Relaxed surfaces of Ti4CN3 (Pm-3m)

Miller indices refer to the conventional cell with roughly a = 4.3 Å. A slab's termination, or an adsorbate's site, needn't be the most stable one. Unless it was free, the lattice is the bulk crystal's, which may come from another functional.

A (100) slab (2 C, 6 N and 8 Ti atoms), relaxed in RPBE with the first 8 atoms held:
16
Lattice="4.2935 0 0 0 4.2935 0 0 0 21.1402" pbc="T T F"
N 2.147 0 6.054
N 0 2.147 6.054
Ti 0 0 6.245
Ti 2.147 2.147 6.213
N 0 0 8.247
Ti 2.147 0 8.247
Ti 0 2.147 8.247
C 2.147 2.147 8.247
Ti 0 0 10.323
N 2.147 0 10.426
N 0 2.147 10.426
Ti 2.147 2.147 10.353
Ti 2.147 0 12.419
Ti 0 2.147 12.419
N 0 0 12.49
C 2.147 2.147 12.641

A (100) slab (2 C, 6 N and 8 Ti atoms), relaxed in RPBE with the first 8 atoms held:
16
Lattice="4.2935 0 0 0 4.2935 0 0 0 21.1402" pbc="T T F"
C 2.147 2.147 5.991
N 0 0 6.142
Ti 2.147 0 6.219
Ti 0 2.147 6.219
Ti 0 0 8.247
N 2.147 0 8.247
N 0 2.147 8.247
Ti 2.147 2.147 8.247
Ti 2.147 0 10.338
Ti 0 2.147 10.338
N 0 0 10.412
C 2.147 2.147 10.419
Ti 0 0 12.385
Ti 2.147 2.147 12.422
N 2.147 0 12.575
N 0 2.147 12.575

A (100) slab with O added as an adsorbate (4 C, 12 N, 1 O and 16 Ti atoms), relaxed in RPBE with the first 16 atoms held:
33
Lattice="4.2935 4.2935 0 -4.2935 4.2935 0 0 0 21.1402" pbc="T T F"
C -2.147 2.147 5.991
C 2.147 2.147 5.991
N 0 0 6.142
N 0 4.293 6.142
Ti 0 2.147 6.219
Ti -2.147 4.293 6.219
Ti 2.147 4.293 6.219
Ti 0 6.44 6.219
Ti 0 0 8.247
Ti -2.147 2.147 8.247
N 0 2.147 8.247
Ti 2.147 2.147 8.247
N -2.147 4.293 8.247
Ti 0 4.293 8.247
N 2.147 4.293 8.247
N 0 6.44 8.247
N 0 0 10.378
C -2.147 2.147 10.421
Ti 0 2.103 10.364
C 2.147 2.147 10.421
Ti -2.19 4.293 10.364
N 0 4.293 10.426
Ti 2.19 4.293 10.363
Ti 0 6.484 10.364
Ti -2.147 2.147 12.438
Ti 2.147 2.147 12.438
Ti 0 4.293 12.395
N 0 2.185 12.537
N -2.108 4.293 12.537
N 2.109 4.293 12.537
N 0 6.402 12.537
Ti 0 0 13.032
O -4.292 4.293 14.674

A (100) slab with O added as an adsorbate (4 C, 12 N, 1 O and 16 Ti atoms), relaxed in RPBE with the first 16 atoms held:
33
Lattice="4.2935 4.2935 0 -4.2935 4.2935 0 0 0 21.1402" pbc="T T F"
N 0 2.147 6.054
N -2.147 4.293 6.054
N 2.147 4.293 6.054
N 0 6.44 6.054
Ti 0 0 6.245
Ti -2.147 2.147 6.213
Ti 2.147 2.147 6.213
Ti 0 4.293 6.245
N 0 0 8.247
C -2.147 2.147 8.247
Ti 0 2.147 8.247
C 2.147 2.147 8.247
Ti -2.147 4.293 8.247
N 0 4.293 8.247
Ti 2.147 4.293 8.247
Ti 0 6.44 8.247
Ti -0.009 0.009 10.328
Ti 2.134 2.16 10.346
Ti 0.012 4.282 10.323
Ti -2.124 2.124 10.353
N 0 2.153 10.435
N -2.142 4.29 10.407
N 2.141 4.293 10.435
N 0.004 6.436 10.407
N -4.261 4.261 12.407
Ti -2.168 4.337 12.386
Ti -0.044 6.461 12.386
Ti 0.018 2.156 12.48
N -0.004 4.297 12.523
Ti 2.137 4.276 12.48
C 2.128 2.165 12.627
C -2.209 2.209 12.799
O -1.532 1.532 13.797

A (100) slab (4 C, 12 N and 16 Ti atoms), relaxed in RPBE with the first 16 atoms held:
32
Lattice="4.2935 4.2935 0 -4.2935 4.2935 0 0 0 21.1402" pbc="T T F"
C -2.147 2.147 5.991
C 2.147 2.147 5.991
N 0 0 6.142
N 0 4.293 6.142
Ti 0 2.147 6.219
Ti -2.147 4.293 6.219
Ti 2.147 4.293 6.219
Ti 0 6.44 6.219
Ti 0 0 8.247
Ti -2.147 2.147 8.247
N 0 2.147 8.247
Ti 2.147 2.147 8.247
N -2.147 4.293 8.247
Ti 0 4.293 8.247
N 2.147 4.293 8.247
N 0 6.44 8.247
Ti 0 2.148 10.335
Ti -2.146 4.293 10.335
Ti 2.146 4.293 10.334
Ti 0 6.439 10.335
N 0 0 10.413
C -2.147 2.147 10.416
C 2.147 2.147 10.416
N 0 4.293 10.413
Ti 0 0 12.381
Ti -2.147 2.147 12.421
Ti 2.147 2.147 12.421
Ti 0 4.293 12.382
N 0 2.147 12.574
N -2.146 4.293 12.574
N 2.147 4.293 12.574
N 0 6.44 12.574
